Relaxed surfaces of V2O5 (C2/m)

Miller indices refer to the conventional cell with roughly a = 11.3 Å, b = 3.5 Å, c = 4.8 Å, beta = 91.0°. A slab's termination, or an adsorbate's site, needn't be the most stable one. Unless it was free, the lattice is the bulk crystal's, which may come from another functional.

A (001) slab (20 O and 8 V atoms), relaxed in r2SCAN:
28
Lattice="3.5448 0 0 1.7724 5.7302 0 0 0 31.8659" pbc="T T F"
O 3.545 1.742 7.3
V 3.545 1.7 8.859
O 1.772 2.086 9.349
O 1.772 5.683 9.252
O 3.545 3.656 9.383
V 1.772 4.032 9.868
O 1.772 4.125 11.441
O 3.545 1.659 11.664
V 3.545 1.715 13.239
O 1.772 2.1 13.704
O 3.545 3.669 13.74
O 3.545 0.029 13.754
V 1.772 4.05 14.213
O 1.772 4.067 15.786
O 3.545 1.706 16.08
V 3.545 1.723 17.653
O 3.545 0.014 18.112
O 1.772 2.103 18.126
O 3.545 3.673 18.162
V 1.772 4.057 18.627
O 1.772 4.113 20.202
O 3.545 1.648 20.425
V 3.545 1.741 21.998
O 1.772 2.117 22.483
O 3.545 3.686 22.517
O 3.545 0.09 22.614
V 1.772 4.073 23.007
O 1.772 4.031 24.566
